Relaxed surfaces of PdAg2Au2 (C2/m)

Miller indices refer to the conventional cell with roughly a = 9.1 Å, b = 4.1 Å, c = 6.4 Å, beta = 135.0°. A slab's termination, or an adsorbate's site, needn't be the most stable one. Unless it was free, the lattice is the bulk crystal's, which may come from another functional.

A (31-1) slab (8 Ag, 8 Au and 4 Pd atoms), relaxed in RPBE:
20
Lattice="5.0544 0 0 2.4989 7.3739 0 0 0 21.6241" pbc="T T F"
Au 2.538 1.459 7.23
Ag 5.039 2.941 7.191
Ag 2.514 4.455 7.172
Au 5.044 5.939 7.197
Pd 0.02 0.009 7.3
Ag 3.358 0 9.627
Au 0.806 1.487 9.622
Pd 3.333 2.956 9.588
Au 5.858 4.415 9.622
Ag 3.306 5.877 9.624
Ag 4.132 1.473 11.997
Ag 1.628 2.971 12
Au 4.131 4.432 12.002
Pd 6.656 5.891 12.036
Au 4.129 7.361 12.002
Pd 2.416 1.464 14.324
Au 4.952 0.015 14.394
Au 4.945 2.908 14.427
Ag 4.95 5.907 14.433
Ag 2.42 4.393 14.452

A (31-1) slab with H added as an adsorbate (16 Ag, 16 Au, 1 H and 8 Pd atoms), relaxed in RPBE with the first 20 atoms held:
41
Lattice="-2.5555 7.3739 0 -10.1089 0 0 0 0 21.6241" pbc="T T F"
Ag -10.124 2.941 5.941
Ag -5.07 2.941 5.941
Ag -7.595 4.455 5.922
Ag -2.54 4.455 5.922
Au -10.119 5.939 5.947
Au -5.065 5.939 5.947
Au -7.571 1.459 5.98
Au -2.517 1.459 5.98
Pd -10.089 0.009 6.05
Pd -5.035 0.009 6.05
Pd -6.776 2.956 8.338
Pd -1.722 2.956 8.338
Ag -6.751 0 8.377
Ag -1.696 0 8.377
Au -9.303 1.487 8.372
Au -4.249 1.487 8.372
Au -9.306 4.415 8.372
Au -4.251 4.415 8.372
Ag -11.857 5.877 8.374
Ag -6.803 5.877 8.374
Ag -5.985 1.48 10.748
Ag -0.925 1.475 10.738
Ag -8.488 2.969 10.747
Au -11.036 4.434 10.745
Au -5.983 4.435 10.744
Au -5.989 7.365 10.748
Ag -3.445 2.972 10.764
Pd -8.515 5.889 10.789
Pd -3.458 5.888 10.782
Au -11.038 7.364 10.76
Au -0.108 0.013 13.139
Pd -7.715 1.477 13.138
Pd -2.635 1.465 13.067
Au -7.715 7.354 13.135
Au -10.247 2.91 13.17
Au -5.119 2.873 13.247
Ag -7.71 4.409 13.216
Ag -2.65 4.395 13.2
Ag -10.229 5.901 13.176
Ag -5.156 5.913 13.164
H -6.793 2.677 14

A (31-1) slab with H added as an adsorbate (16 Ag, 16 Au, 1 H and 8 Pd atoms), relaxed in RPBE with the first 20 atoms held:
41
Lattice="-2.5555 7.3739 0 -10.1089 0 0 0 0 21.6241" pbc="T T F"
Ag -10.124 2.941 5.941
Ag -5.07 2.941 5.941
Ag -7.595 4.455 5.922
Ag -2.54 4.455 5.922
Au -10.119 5.939 5.947
Au -5.065 5.939 5.947
Au -7.571 1.459 5.98
Au -2.517 1.459 5.98
Pd -10.089 0.009 6.05
Pd -5.035 0.009 6.05
Pd -6.776 2.956 8.338
Pd -1.722 2.956 8.338
Ag -6.751 0 8.377
Ag -1.696 0 8.377
Au -9.303 1.487 8.372
Au -4.249 1.487 8.372
Au -9.306 4.415 8.372
Au -4.251 4.415 8.372
Ag -11.857 5.877 8.374
Ag -6.803 5.877 8.374
Ag -5.981 1.483 10.746
Ag -0.928 1.481 10.745
Ag -8.487 2.976 10.743
Ag -3.43 2.969 10.739
Au -11.039 7.363 10.742
Au -5.98 7.362 10.75
Au -11.041 4.436 10.751
Au -5.978 4.426 10.762
Pd -8.515 5.905 10.773
Pd -3.462 5.898 10.787
Au -0.117 0.017 13.136
Pd -7.709 1.475 13.063
Pd -2.65 1.492 13.135
Au -7.736 7.363 13.132
Au -10.211 2.909 13.174
Au -5.217 2.897 13.241
Ag -7.696 4.394 13.192
Ag -2.637 4.422 13.208
Ag -10.224 5.912 13.169
Ag -5.179 5.923 13.173
H -3.565 2.654 14.026

A (31-1) slab with H added as an adsorbate (16 Ag, 16 Au, 1 H and 8 Pd atoms), relaxed in RPBE with the first 20 atoms held:
41
Lattice="-2.5555 7.3739 0 -10.1089 0 0 0 0 21.6241" pbc="T T F"
Ag -10.124 2.941 5.941
Ag -5.07 2.941 5.941
Ag -7.595 4.455 5.922
Ag -2.54 4.455 5.922
Au -10.119 5.939 5.947
Au -5.065 5.939 5.947
Au -7.571 1.459 5.98
Au -2.517 1.459 5.98
Pd -10.089 0.009 6.05
Pd -5.035 0.009 6.05
Pd -6.776 2.956 8.338
Pd -1.722 2.956 8.338
Ag -6.751 0 8.377
Ag -1.696 0 8.377
Au -9.303 1.487 8.372
Au -4.249 1.487 8.372
Au -9.306 4.415 8.372
Au -4.251 4.415 8.372
Ag -11.857 5.877 8.374
Ag -6.803 5.877 8.374
Ag -5.977 1.475 10.743
Ag -0.924 1.479 10.749
Ag -8.48 2.978 10.742
Au -11.038 7.36 10.74
Au -5.978 7.366 10.737
Ag -3.424 2.969 10.751
Au -11.033 4.432 10.751
Au -5.977 4.444 10.753
Pd -8.516 5.911 10.791
Pd -3.454 5.895 10.787
Au -0.088 0.022 13.142
Pd -7.699 1.454 13.057
Au -5.177 0.032 13.192
Pd -2.632 1.451 13.153
Au -10.224 2.914 13.176
Au -5.173 2.946 13.159
Ag -7.702 4.383 13.19
Ag -2.631 4.403 13.196
Ag -10.209 5.909 13.172
Ag -5.151 5.906 13.192
H -3.592 0.332 14.06

A (31-1) slab with S added as an adsorbate (16 Ag, 16 Au, 8 Pd and 1 S atoms), relaxed in RPBE with the first 20 atoms held:
41
Lattice="-2.5555 7.3739 0 -10.1089 0 0 0 0 21.6241" pbc="T T F"
Ag -10.124 2.941 5.941
Ag -5.07 2.941 5.941
Ag -7.595 4.455 5.922
Ag -2.54 4.455 5.922
Au -10.119 5.939 5.947
Au -5.065 5.939 5.947
Au -7.571 1.459 5.98
Au -2.517 1.459 5.98
Pd -10.089 0.009 6.05
Pd -5.035 0.009 6.05
Pd -6.776 2.956 8.338
Pd -1.722 2.956 8.338
Ag -6.751 0 8.377
Ag -1.696 0 8.377
Au -9.303 1.487 8.372
Au -4.249 1.487 8.372
Au -9.306 4.415 8.372
Au -4.251 4.415 8.372
Ag -11.857 5.877 8.374
Ag -6.803 5.877 8.374
Ag -0.904 1.463 10.744
Ag -8.464 2.968 10.731
Au -11.023 4.414 10.736
Au -11.016 7.346 10.733
Ag -5.96 1.47 10.752
Ag -3.414 2.947 10.763
Au -5.956 4.424 10.79
Pd -8.499 5.905 10.795
Pd -3.445 5.886 10.777
Au -5.975 7.367 10.753
Pd -7.716 1.454 13.043
Au -0.045 0.002 13.133
Au -7.761 7.286 13.139
Pd -2.499 1.479 13.161
Au -10.17 2.914 13.165
Au -5.209 3.066 13.187
Ag -7.716 4.389 13.177
Ag -2.601 4.419 13.181
Ag -10.226 5.871 13.167
Ag -5.125 5.959 13.168
S -4.246 1.472 14.699

A (31-1) slab with S added as an adsorbate (16 Ag, 16 Au, 8 Pd and 1 S atoms), relaxed in RPBE with the first 20 atoms held:
41
Lattice="-2.5555 7.3739 0 -10.1089 0 0 0 0 21.6241" pbc="T T F"
Ag -10.124 2.941 5.941
Ag -5.07 2.941 5.941
Ag -7.595 4.455 5.922
Ag -2.54 4.455 5.922
Au -10.119 5.939 5.947
Au -5.065 5.939 5.947
Au -7.571 1.459 5.98
Au -2.517 1.459 5.98
Pd -10.089 0.009 6.05
Pd -5.035 0.009 6.05
Pd -6.776 2.956 8.338
Pd -1.722 2.956 8.338
Ag -6.751 0 8.377
Ag -1.696 0 8.377
Au -9.303 1.487 8.372
Au -4.249 1.487 8.372
Au -9.306 4.415 8.372
Au -4.251 4.415 8.372
Ag -11.857 5.877 8.374
Ag -6.803 5.877 8.374
Ag -0.925 1.462 10.728
Au -11.038 4.424 10.741
Au -5.99 4.429 10.749
Au -5.992 7.355 10.74
Ag -5.992 1.496 10.774
Ag -8.484 2.962 10.762
Ag -3.46 2.962 10.784
Pd -8.525 5.879 10.785
Pd -3.462 5.869 10.77
Au -11.044 7.363 10.758
Pd -2.599 1.434 13.06
Au -2.697 7.338 13.132
Au -7.71 7.365 13.093
Pd -7.787 1.393 13.151
Au -10.266 2.889 13.151
Ag -2.615 4.39 13.198
Ag -7.754 4.488 13.215
Ag -10.252 5.896 13.174
Ag -5.163 5.892 13.167
Au -5.016 2.874 13.324
S -6.903 2.785 14.782

A (31-1) slab with S added as an adsorbate (16 Ag, 16 Au, 8 Pd and 1 S atoms), relaxed in RPBE with the first 20 atoms held:
41
Lattice="-2.5555 7.3739 0 -10.1089 0 0 0 0 21.6241" pbc="T T F"
Ag -10.124 2.941 5.941
Ag -5.07 2.941 5.941
Ag -7.595 4.455 5.922
Ag -2.54 4.455 5.922
Au -10.119 5.939 5.947
Au -5.065 5.939 5.947
Au -7.571 1.459 5.98
Au -2.517 1.459 5.98
Pd -10.089 0.009 6.05
Pd -5.035 0.009 6.05
Pd -6.776 2.956 8.338
Pd -1.722 2.956 8.338
Ag -6.751 0 8.377
Ag -1.696 0 8.377
Au -9.303 1.487 8.372
Au -4.249 1.487 8.372
Au -9.306 4.415 8.372
Au -4.251 4.415 8.372
Ag -11.857 5.877 8.374
Ag -6.803 5.877 8.374
Ag -5.988 1.466 10.731
Au -5.966 4.426 10.733
Ag -0.933 1.465 10.789
Ag -3.43 2.942 10.75
Ag -8.495 2.971 10.756
Au -11.017 4.404 10.767
Pd -8.508 5.887 10.775
Pd -3.424 5.872 10.787
Au -11.064 7.353 10.759
Au -5.974 7.359 10.755
Au -5.192 0.011 13.125
Pd -7.661 1.468 13.075
Pd -2.752 1.432 13.225
Au -5.211 2.92 13.162
Au -10.163 3.015 13.247
Ag -7.688 4.427 13.179
Ag -2.666 4.353 13.185
Ag -10.205 5.915 13.154
Ag -5.187 5.872 13.165
Au -2.639 7.269 13.178
S -1.02 1.43 14.782

A (11-2) slab (8 Ag, 8 Au and 4 Pd atoms), relaxed in RPBE:
20
Lattice="5.1022 0 0 2.5077 7.3272 0 0 0 21.6015" pbc="T T F"
Ag 1.673 2.905 7.146
Au 4.233 1.453 7.206
Ag 6.766 5.851 7.172
Au 4.193 7.275 7.212
Pd 4.219 4.354 7.323
Ag 2.554 1.479 9.614
Au 5.082 2.92 9.626
Au 2.522 4.408 9.605
Ag 5.071 5.87 9.601
Pd 2.512 7.321 9.598
Au 3.414 0.044 11.976
Ag 0.84 1.485 11.987
Pd 3.389 2.971 12.003
Ag 5.933 4.422 12.001
Au 3.379 5.884 11.997
Pd 6.784 5.938 14.278
Au 4.263 1.511 14.396
Au 1.708 3.017 14.389
Ag 4.238 4.441 14.43
Ag 1.721 0.06 14.455

A (11-2) slab with H added as an adsorbate (16 Ag, 16 Au, 1 H and 8 Pd atoms), relaxed in RPBE with the first 20 atoms held:
41
Lattice="-2.5945 7.3272 0 -10.2044 0 0 0 0 21.6015" pbc="T T F"
Ag -8.532 2.905 5.896
Ag -3.43 2.905 5.896
Ag -8.541 5.851 5.922
Ag -3.439 5.851 5.922
Au -5.972 1.453 5.956
Au -0.869 1.453 5.956
Au -11.113 7.275 5.962
Au -6.011 7.275 5.962
Pd -11.087 4.354 6.073
Pd -5.985 4.354 6.073
Pd -12.795 7.321 8.348
Pd -7.693 7.321 8.348
Ag -7.651 1.479 8.364
Ag -2.549 1.479 8.364
Au -10.224 2.92 8.376
Au -5.122 2.92 8.376
Au -7.682 4.408 8.355
Au -2.58 4.408 8.355
Ag -10.236 5.87 8.351
Ag -5.134 5.87 8.351
Au -6.779 0.056 10.715
Au -1.681 0.058 10.715
Ag -9.35 1.484 10.724
Ag -4.25 1.48 10.745
Pd -1.701 2.981 10.745
Ag -9.36 4.42 10.746
Ag -4.264 4.425 10.741
Au -6.819 5.882 10.745
Pd -6.799 2.987 10.756
Au -11.928 5.895 10.763
Pd -8.526 5.936 13.008
Au -5.919 1.502 13.138
Au -0.803 1.528 13.115
Au -8.467 3.008 13.13
Au -3.372 2.994 13.113
Pd -3.423 5.93 13.079
Ag -8.462 0.063 13.198
Ag -11.048 4.44 13.169
Ag -5.954 4.434 13.221
Ag -3.368 0.074 13.27
H -4.846 5.904 14.018

A (11-2) slab with H added as an adsorbate (16 Ag, 16 Au, 1 H and 8 Pd atoms), relaxed in RPBE with the first 20 atoms held:
41
Lattice="-2.5945 7.3272 0 -10.2044 0 0 0 0 21.6015" pbc="T T F"
Ag -8.532 2.905 5.896
Ag -3.43 2.905 5.896
Ag -8.541 5.851 5.922
Ag -3.439 5.851 5.922
Au -5.972 1.453 5.956
Au -0.869 1.453 5.956
Au -11.113 7.275 5.962
Au -6.011 7.275 5.962
Pd -11.087 4.354 6.073
Pd -5.985 4.354 6.073
Pd -12.795 7.321 8.348
Pd -7.693 7.321 8.348
Ag -7.651 1.479 8.364
Ag -2.549 1.479 8.364
Au -10.224 2.92 8.376
Au -5.122 2.92 8.376
Au -7.682 4.408 8.355
Au -2.58 4.408 8.355
Ag -10.236 5.87 8.351
Ag -5.134 5.87 8.351
Au -6.775 0.051 10.729
Au -1.679 0.055 10.733
Ag -9.35 1.491 10.728
Ag -4.242 1.484 10.734
Pd -6.795 2.97 10.749
Pd -1.695 2.975 10.749
Au -11.911 5.891 10.74
Au -6.804 5.883 10.721
Ag -9.356 4.434 10.755
Ag -4.259 4.431 10.758
Pd -3.367 5.941 13.026
Au -5.928 1.543 13.126
Au -0.823 1.517 13.137
Au -8.498 2.999 13.126
Au -3.377 3.022 13.127
Pd -8.443 5.961 13.081
Ag -8.457 0.067 13.191
Ag -5.946 4.447 13.23
Ag -11.044 4.453 13.174
Ag -3.335 0.079 13.268
H -7.041 5.947 14.043

A (11-2) slab with S added as an adsorbate (16 Ag, 16 Au, 8 Pd and 1 S atoms), relaxed in RPBE with the first 20 atoms held:
41
Lattice="-2.5945 7.3272 0 -10.2044 0 0 0 0 21.6015" pbc="T T F"
Ag -8.532 2.905 5.896
Ag -3.43 2.905 5.896
Ag -8.541 5.851 5.922
Ag -3.439 5.851 5.922
Au -5.972 1.453 5.956
Au -0.869 1.453 5.956
Au -11.113 7.275 5.962
Au -6.011 7.275 5.962
Pd -11.087 4.354 6.073
Pd -5.985 4.354 6.073
Pd -12.795 7.321 8.348
Pd -7.693 7.321 8.348
Ag -7.651 1.479 8.364
Ag -2.549 1.479 8.364
Au -10.224 2.92 8.376
Au -5.122 2.92 8.376
Au -7.682 4.408 8.355
Au -2.58 4.408 8.355
Ag -10.236 5.87 8.351
Ag -5.134 5.87 8.351
Au -6.769 0.048 10.738
Au -1.689 0.048 10.745
Ag -9.34 1.471 10.721
Ag -4.253 1.487 10.746
Pd -1.692 2.964 10.745
Ag -9.359 4.426 10.735
Ag -4.258 4.434 10.741
Au -11.902 5.881 10.737
Au -6.828 5.901 10.749
Pd -6.787 2.978 10.774
Pd -3.355 5.936 13.031
Au -0.791 1.497 13.136
Au -8.521 2.988 13.094
Au -3.35 3.05 13.099
Pd -8.536 5.83 13.099
Ag -8.465 0.028 13.21
Au -5.989 1.635 13.165
Ag -11.058 4.409 13.182
Ag -5.941 4.474 13.157
Ag -3.258 0.059 13.278
S -7.88 7.316 14.74

A (11-2) slab with S added as an adsorbate (16 Ag, 16 Au, 8 Pd and 1 S atoms), relaxed in RPBE with the first 20 atoms held:
41
Lattice="-2.5945 7.3272 0 -10.2044 0 0 0 0 21.6015" pbc="T T F"
Ag -8.532 2.905 5.896
Ag -3.43 2.905 5.896
Ag -8.541 5.851 5.922
Ag -3.439 5.851 5.922
Au -5.972 1.453 5.956
Au -0.869 1.453 5.956
Au -11.113 7.275 5.962
Au -6.011 7.275 5.962
Pd -11.087 4.354 6.073
Pd -5.985 4.354 6.073
Pd -12.795 7.321 8.348
Pd -7.693 7.321 8.348
Ag -7.651 1.479 8.364
Ag -2.549 1.479 8.364
Au -10.224 2.92 8.376
Au -5.122 2.92 8.376
Au -7.682 4.408 8.355
Au -2.58 4.408 8.355
Ag -10.236 5.87 8.351
Ag -5.134 5.87 8.351
Au -6.778 0.045 10.708
Au -1.687 0.044 10.734
Ag -9.349 1.475 10.719
Pd -1.701 2.976 10.738
Ag -9.361 4.418 10.74
Ag -4.243 1.479 10.754
Pd -6.795 2.991 10.761
Ag -4.269 4.44 10.758
Au -11.924 5.887 10.753
Au -6.808 5.88 10.755
Pd -8.537 5.935 13.003
Au -5.948 1.503 13.115
Au -0.81 1.545 13.1
Au -8.498 2.991 13.115
Au -3.372 3.02 13.092
Pd -3.303 5.946 13.095
Ag -8.444 0.063 13.2
Ag -11.031 4.438 13.173
Ag -6.013 4.392 13.245
Ag -3.405 0.142 13.307
S -4.823 5.886 14.812

A (11-2) slab with S added as an adsorbate (16 Ag, 16 Au, 8 Pd and 1 S atoms), relaxed in RPBE with the first 20 atoms held:
41
Lattice="-2.5945 7.3272 0 -10.2044 0 0 0 0 21.6015" pbc="T T F"
Ag -8.532 2.905 5.896
Ag -3.43 2.905 5.896
Ag -8.541 5.851 5.922
Ag -3.439 5.851 5.922
Au -5.972 1.453 5.956
Au -0.869 1.453 5.956
Au -11.113 7.275 5.962
Au -6.011 7.275 5.962
Pd -11.087 4.354 6.073
Pd -5.985 4.354 6.073
Pd -12.795 7.321 8.348
Pd -7.693 7.321 8.348
Ag -7.651 1.479 8.364
Ag -2.549 1.479 8.364
Au -10.224 2.92 8.376
Au -5.122 2.92 8.376
Au -7.682 4.408 8.355
Au -2.58 4.408 8.355
Ag -10.236 5.87 8.351
Ag -5.134 5.87 8.351
Au -1.673 0.048 10.739
Au -6.792 0.05 10.717
Ag -9.36 1.493 10.74
Ag -4.235 1.46 10.748
Pd -6.787 2.977 10.742
Ag -9.349 4.435 10.735
Ag -4.251 4.42 10.73
Au -11.932 5.889 10.742
Pd -1.667 2.983 10.762
Au -6.794 5.896 10.767
Pd -8.522 5.962 13.015
Au -5.947 1.497 13.131
Au -3.423 2.988 13.083
Au -8.455 3.052 13.101
Pd -3.369 5.823 13.099
Ag -8.473 0.068 13.22
Au -0.844 1.642 13.169
Ag -5.958 4.424 13.182
Ag -11.029 4.472 13.155
Ag -3.418 0.033 13.391
S -3.84 7.276 14.806
